Relaxed structures from a DFT study of the etch step *IrF + *F → IrF2(g) (the Ir is an adatom, and takes F from the terrace) on Ir(111) with 1.0 F per nm² on its terrace

They can include metastable forms and reference structures, such as a clean host or a free molecule. Learned potentials proposed many of the starting structures, and made any amorphous part.

A slab (2 F and 65 Ir atoms), relaxed in r2SCAN+rVV10 with the first 32 atoms held:
67
Lattice="10.8437 0 0 -5.4218 9.3909 0 0 0 22.5" pbc="T T F"
Ir 0 1.565 6
Ir 2.711 1.565 6
Ir 5.422 1.565 6
Ir 8.133 1.565 6
Ir -1.355 3.913 6
Ir 1.355 3.913 6
Ir 4.066 3.913 6
Ir 6.777 3.913 6
Ir -2.711 6.261 6
Ir 0 6.261 6
Ir 2.711 6.261 6
Ir 5.422 6.261 6
Ir -4.066 8.608 6
Ir -1.355 8.608 6
Ir 1.355 8.608 6
Ir 4.066 8.608 6
Ir 1.355 0.783 8.213
Ir 4.066 0.783 8.213
Ir 6.777 0.783 8.213
Ir 9.488 0.783 8.213
Ir 0 3.13 8.213
Ir 2.711 3.13 8.213
Ir 5.422 3.13 8.213
Ir 8.133 3.13 8.213
Ir -1.356 5.478 8.213
Ir 1.355 5.478 8.213
Ir 4.066 5.478 8.213
Ir 6.777 5.478 8.213
Ir -2.711 7.826 8.213
Ir 0 7.826 8.213
Ir 2.711 7.826 8.213
Ir 5.422 7.826 8.213
Ir 10.833 0.001 10.378
Ir -1.358 2.364 10.419
Ir 1.352 2.358 10.382
Ir 4.066 2.351 10.388
Ir 6.776 2.351 10.384
Ir -2.701 4.688 10.413
Ir -0.01 4.705 10.437
Ir 2.7 4.712 10.402
Ir 5.422 4.697 10.38
Ir -1.342 7.041 10.407
Ir 1.354 7.042 10.372
Ir 4.047 7.043 10.404
Ir 6.775 7.04 10.386
Ir -2.707 9.389 10.38
Ir 0.008 9.38 10.407
Ir 2.701 9.382 10.402
Ir 0.021 1.548 12.56
Ir 2.712 1.558 12.566
Ir 5.416 1.571 12.565
Ir 8.122 1.558 12.56
Ir -1.362 3.906 12.625
Ir 1.379 3.87 12.564
Ir 4.073 3.91 12.564
Ir 6.754 3.911 12.562
Ir -0.066 6.24 12.623
Ir 2.791 6.217 12.638
Ir -2.725 6.282 12.561
Ir 5.43 6.259 12.563
Ir -4.067 8.612 12.566
Ir -1.389 8.631 12.566
Ir 4.099 8.628 12.564
Ir 1.355 8.695 12.639
Ir 1.352 7.037 14.438
F -1.346 3.904 14.572
F 1.382 7.036 16.292

A slab (2 F and 65 Ir atoms), relaxed in r2SCAN+rVV10 with the first 32 atoms held:
67
Lattice="10.8437 0 0 -5.4218 9.3909 0 0 0 22.5" pbc="T T F"
Ir 0 1.565 6
Ir 2.711 1.565 6
Ir 5.422 1.565 6
Ir 8.133 1.565 6
Ir -1.355 3.913 6
Ir 1.355 3.913 6
Ir 4.066 3.913 6
Ir 6.777 3.913 6
Ir -2.711 6.261 6
Ir 0 6.261 6
Ir 2.711 6.261 6
Ir 5.422 6.261 6
Ir -4.066 8.608 6
Ir -1.355 8.608 6
Ir 1.355 8.608 6
Ir 4.066 8.608 6
Ir 1.355 0.783 8.213
Ir 4.066 0.783 8.213
Ir 6.777 0.783 8.213
Ir 9.488 0.783 8.213
Ir 0 3.13 8.213
Ir 2.711 3.13 8.213
Ir 5.422 3.13 8.213
Ir 8.133 3.13 8.213
Ir -1.356 5.478 8.213
Ir 1.355 5.478 8.213
Ir 4.066 5.478 8.213
Ir 6.777 5.478 8.213
Ir -2.711 7.826 8.213
Ir 0 7.826 8.213
Ir 2.711 7.826 8.213
Ir 5.422 7.826 8.213
Ir -0.004 0.006 10.383
Ir 2.708 0.001 10.384
Ir 5.421 0 10.389
Ir 8.129 0.001 10.388
Ir -1.358 2.367 10.419
Ir 1.352 2.363 10.395
Ir 4.063 2.353 10.388
Ir 6.776 2.351 10.383
Ir -2.697 4.688 10.419
Ir -0.005 4.694 10.424
Ir 2.703 4.702 10.389
Ir 5.418 4.697 10.388
Ir -1.346 7.037 10.395
Ir 1.354 7.039 10.389
Ir 4.052 7.039 10.392
Ir 6.777 7.042 10.383
Ir 8.12 1.546 12.562
Ir 0.022 1.553 12.556
Ir 2.708 1.568 12.558
Ir 5.417 1.563 12.569
Ir -1.388 3.894 12.622
Ir 4.101 3.895 12.565
Ir 6.755 3.911 12.562
Ir -2.711 6.288 12.555
Ir 5.416 6.265 12.558
Ir -4.067 8.606 12.566
Ir -1.356 8.602 12.559
Ir 1.356 8.646 12.565
Ir 4.067 8.601 12.559
Ir 1.381 3.854 12.669
Ir -0.034 6.309 12.665
Ir 2.756 6.288 12.676
Ir 1.343 5.468 14.506
F -1.33 3.929 14.576
F 1.361 5.479 16.361

A slab (2 F and 65 Ir atoms), relaxed in r2SCAN+rVV10 with the first 32 atoms held:
67
Lattice="10.8437 0 0 -5.4218 9.3909 0 0 0 22.5" pbc="T T F"
Ir 0 1.565 6
Ir 2.711 1.565 6
Ir 5.422 1.565 6
Ir 8.133 1.565 6
Ir -1.355 3.913 6
Ir 1.355 3.913 6
Ir 4.066 3.913 6
Ir 6.777 3.913 6
Ir -2.711 6.261 6
Ir 0 6.261 6
Ir 2.711 6.261 6
Ir 5.422 6.261 6
Ir -4.066 8.608 6
Ir -1.355 8.608 6
Ir 1.355 8.608 6
Ir 4.066 8.608 6
Ir 1.355 0.783 8.213
Ir 4.066 0.783 8.213
Ir 6.777 0.783 8.213
Ir 9.488 0.783 8.213
Ir 0 3.13 8.213
Ir 2.711 3.13 8.213
Ir 5.422 3.13 8.213
Ir 8.133 3.13 8.213
Ir -1.356 5.478 8.213
Ir 1.355 5.478 8.213
Ir 4.066 5.478 8.213
Ir 6.777 5.478 8.213
Ir -2.711 7.826 8.213
Ir 0 7.826 8.213
Ir 2.711 7.826 8.213
Ir 5.422 7.826 8.213
Ir -0.001 0.007 10.379
Ir 2.712 0.001 10.391
Ir 5.418 0.001 10.38
Ir 8.128 0.002 10.388
Ir 4.064 2.349 10.383
Ir 6.774 2.35 10.38
Ir -1.354 2.362 10.4
Ir 1.346 2.364 10.407
Ir -2.699 4.707 10.431
Ir -0.003 4.697 10.379
Ir 2.692 4.695 10.406
Ir 5.422 4.694 10.39
Ir -4.05 7.035 10.412
Ir -1.359 7.027 10.431
Ir 1.343 7.034 10.4
Ir 4.06 7.041 10.379
Ir -0.002 1.524 12.565
Ir 2.716 1.561 12.565
Ir 5.421 1.565 12.567
Ir 8.127 1.555 12.564
Ir -1.424 3.85 12.626
Ir 1.437 3.866 12.647
Ir 4.073 3.91 12.565
Ir 6.759 3.893 12.561
Ir -2.738 6.276 12.624
Ir 0.019 6.35 12.626
Ir 2.746 6.283 12.565
Ir 5.405 6.261 12.56
Ir -4.075 8.623 12.561
Ir -1.348 8.633 12.561
Ir 1.361 8.618 12.564
Ir 4.072 8.605 12.564
Ir -0.02 4.707 14.423
F -2.629 6.212 14.579
F 0.005 4.693 16.276

A molecule (2 F and 1 Ir atoms, net moment 3 μB), relaxed in r2SCAN+rVV10:
3
pbc="F F F"
Ir -0.002 -0.002 0.001
F 1.223 -1.378 0.043
F -1.221 1.379 -0.044

A slab (2 F and 65 Ir atoms), relaxed in r2SCAN+rVV10 with the first 32 atoms held:
67
Lattice="10.8437 0 0 -5.4218 9.3909 0 0 0 22.5" pbc="T T F"
Ir 0 1.565 6
Ir 2.711 1.565 6
Ir 5.422 1.565 6
Ir 8.133 1.565 6
Ir -1.355 3.913 6
Ir 1.355 3.913 6
Ir 4.066 3.913 6
Ir 6.777 3.913 6
Ir -2.711 6.261 6
Ir 0 6.261 6
Ir 2.711 6.261 6
Ir 5.422 6.261 6
Ir -4.066 8.608 6
Ir -1.355 8.608 6
Ir 1.355 8.608 6
Ir 4.066 8.608 6
Ir 1.355 0.783 8.213
Ir 4.066 0.783 8.213
Ir 6.777 0.783 8.213
Ir 9.488 0.783 8.213
Ir 0 3.13 8.213
Ir 2.711 3.13 8.213
Ir 5.422 3.13 8.213
Ir 8.133 3.13 8.213
Ir -1.356 5.478 8.213
Ir 1.355 5.478 8.213
Ir 4.066 5.478 8.213
Ir 6.777 5.478 8.213
Ir -2.711 7.826 8.213
Ir 0 7.826 8.213
Ir 2.711 7.826 8.213
Ir 5.422 7.826 8.213
Ir -0.002 0.003 10.394
Ir 2.708 0.018 10.396
Ir 5.42 0.003 10.392
Ir 6.776 2.347 10.385
Ir 9.484 2.347 10.385
Ir 1.356 2.369 10.412
Ir 4.06 2.37 10.414
Ir 0.004 4.698 10.394
Ir 2.71 4.702 10.385
Ir 5.414 4.698 10.391
Ir 8.13 4.696 10.386
Ir -1.355 7.043 10.384
Ir 1.358 7.033 10.403
Ir 4.061 7.035 10.399
Ir 6.771 7.043 10.384
Ir 2.709 9.389 10.388
Ir -0.017 1.542 12.569
Ir 2.71 1.549 12.588
Ir 5.44 1.543 12.568
Ir 8.132 1.56 12.568
Ir -1.363 3.91 12.563
Ir 1.264 3.872 12.632
Ir 4.158 3.874 12.636
Ir 6.785 3.907 12.561
Ir -2.71 6.258 12.567
Ir -0.024 6.273 12.565
Ir 2.711 6.293 12.629
Ir 5.446 6.273 12.564
Ir -4.063 8.6 12.566
Ir -1.357 8.6 12.566
Ir 1.358 8.597 12.569
Ir 4.063 8.596 12.569
Ir 2.707 4.362 14.493
F 2.684 5.774 15.759
F 2.725 3.281 16.044

A slab (2 F and 65 Ir atoms), relaxed in r2SCAN+rVV10 with the first 32 atoms held:
67
Lattice="10.8437 0 0 -5.4218 9.3909 0 0 0 22.5" pbc="T T F"
Ir 0 1.565 6
Ir 2.711 1.565 6
Ir 5.422 1.565 6
Ir 8.133 1.565 6
Ir -1.355 3.913 6
Ir 1.355 3.913 6
Ir 4.066 3.913 6
Ir 6.777 3.913 6
Ir -2.711 6.261 6
Ir 0 6.261 6
Ir 2.711 6.261 6
Ir 5.422 6.261 6
Ir -4.066 8.608 6
Ir -1.355 8.608 6
Ir 1.355 8.608 6
Ir 4.066 8.608 6
Ir 1.355 0.783 8.213
Ir 4.066 0.783 8.213
Ir 6.777 0.783 8.213
Ir 9.488 0.783 8.213
Ir 0 3.13 8.213
Ir 2.711 3.13 8.213
Ir 5.422 3.13 8.213
Ir 8.133 3.13 8.213
Ir -1.356 5.478 8.213
Ir 1.355 5.478 8.213
Ir 4.066 5.478 8.213
Ir 6.777 5.478 8.213
Ir -2.711 7.826 8.213
Ir 0 7.826 8.213
Ir 2.711 7.826 8.213
Ir 5.422 7.826 8.213
Ir 2.707 0.015 10.392
Ir 5.419 0.002 10.388
Ir 8.13 -0.001 10.383
Ir 10.841 0.002 10.388
Ir -1.355 2.348 10.389
Ir 6.772 2.348 10.388
Ir 1.359 2.351 10.389
Ir 4.057 2.351 10.389
Ir 0.01 4.69 10.395
Ir 2.709 4.7 10.424
Ir 5.407 4.691 10.395
Ir 8.13 4.697 10.384
Ir -1.354 7.045 10.383
Ir 1.369 7.035 10.419
Ir 4.048 7.036 10.419
Ir 6.77 7.045 10.383
Ir -0.032 1.545 12.564
Ir 5.455 1.545 12.565
Ir 8.132 1.569 12.568
Ir -1.351 3.917 12.559
Ir 6.774 3.915 12.558
Ir -0.024 6.247 12.555
Ir 5.444 6.248 12.556
Ir -2.71 6.263 12.565
Ir 2.711 6.297 12.623
Ir -4.059 8.612 12.559
Ir -1.362 8.613 12.558
Ir 1.345 8.629 12.562
Ir 4.076 8.629 12.563
Ir 2.71 1.511 12.677
Ir 1.295 3.919 12.665
Ir 4.131 3.922 12.668
Ir 2.713 3.147 14.504
F 2.712 6.234 14.577
F 2.711 3.127 16.359

A slab (2 F and 65 Ir atoms), relaxed in r2SCAN+rVV10 with the first 32 atoms held:
67
Lattice="10.8437 0 0 -5.4218 9.3909 0 0 0 22.5" pbc="T T F"
Ir 0 1.565 6
Ir 2.711 1.565 6
Ir 5.422 1.565 6
Ir 8.133 1.565 6
Ir -1.355 3.913 6
Ir 1.355 3.913 6
Ir 4.066 3.913 6
Ir 6.777 3.913 6
Ir -2.711 6.261 6
Ir 0 6.261 6
Ir 2.711 6.261 6
Ir 5.422 6.261 6
Ir -4.066 8.608 6
Ir -1.355 8.608 6
Ir 1.355 8.608 6
Ir 4.066 8.608 6
Ir 1.355 0.783 8.213
Ir 4.066 0.783 8.213
Ir 6.777 0.783 8.213
Ir 9.488 0.783 8.213
Ir 0 3.13 8.213
Ir 2.711 3.13 8.213
Ir 5.422 3.13 8.213
Ir 8.133 3.13 8.213
Ir -1.356 5.478 8.213
Ir 1.355 5.478 8.213
Ir 4.066 5.478 8.213
Ir 6.777 5.478 8.213
Ir -2.711 7.826 8.213
Ir 0 7.826 8.213
Ir 2.711 7.826 8.213
Ir 5.422 7.826 8.213
Ir 2.704 0.007 10.377
Ir 5.421 0 10.388
Ir 8.128 0.004 10.385
Ir 10.838 0.003 10.389
Ir 6.774 2.349 10.387
Ir 9.483 2.349 10.385
Ir 1.354 2.363 10.399
Ir 4.063 2.362 10.412
Ir -2.711 4.696 10.387
Ir 0.008 4.693 10.416
Ir 2.707 4.697 10.396
Ir 5.408 4.691 10.412
Ir -1.343 7.035 10.41
Ir 1.362 7.037 10.416
Ir 4.052 7.036 10.399
Ir 6.768 7.046 10.377
Ir 2.704 1.546 12.559
Ir -0.002 1.567 12.563
Ir 5.43 1.552 12.567
Ir 8.133 1.565 12.569
Ir -1.383 3.9 12.565
Ir 1.322 3.873 12.642
Ir 4.105 3.89 12.595
Ir 6.793 3.912 12.566
Ir -2.733 6.269 12.562
Ir -0.047 6.287 12.589
Ir 2.728 6.309 12.642
Ir 5.436 6.276 12.559
Ir -4.069 8.609 12.563
Ir -1.374 8.623 12.562
Ir 1.352 8.639 12.565
Ir 4.064 8.609 12.562
F 3.743 4.099 14.745
Ir 2.021 5.094 14.682
F 0.303 6.085 14.755
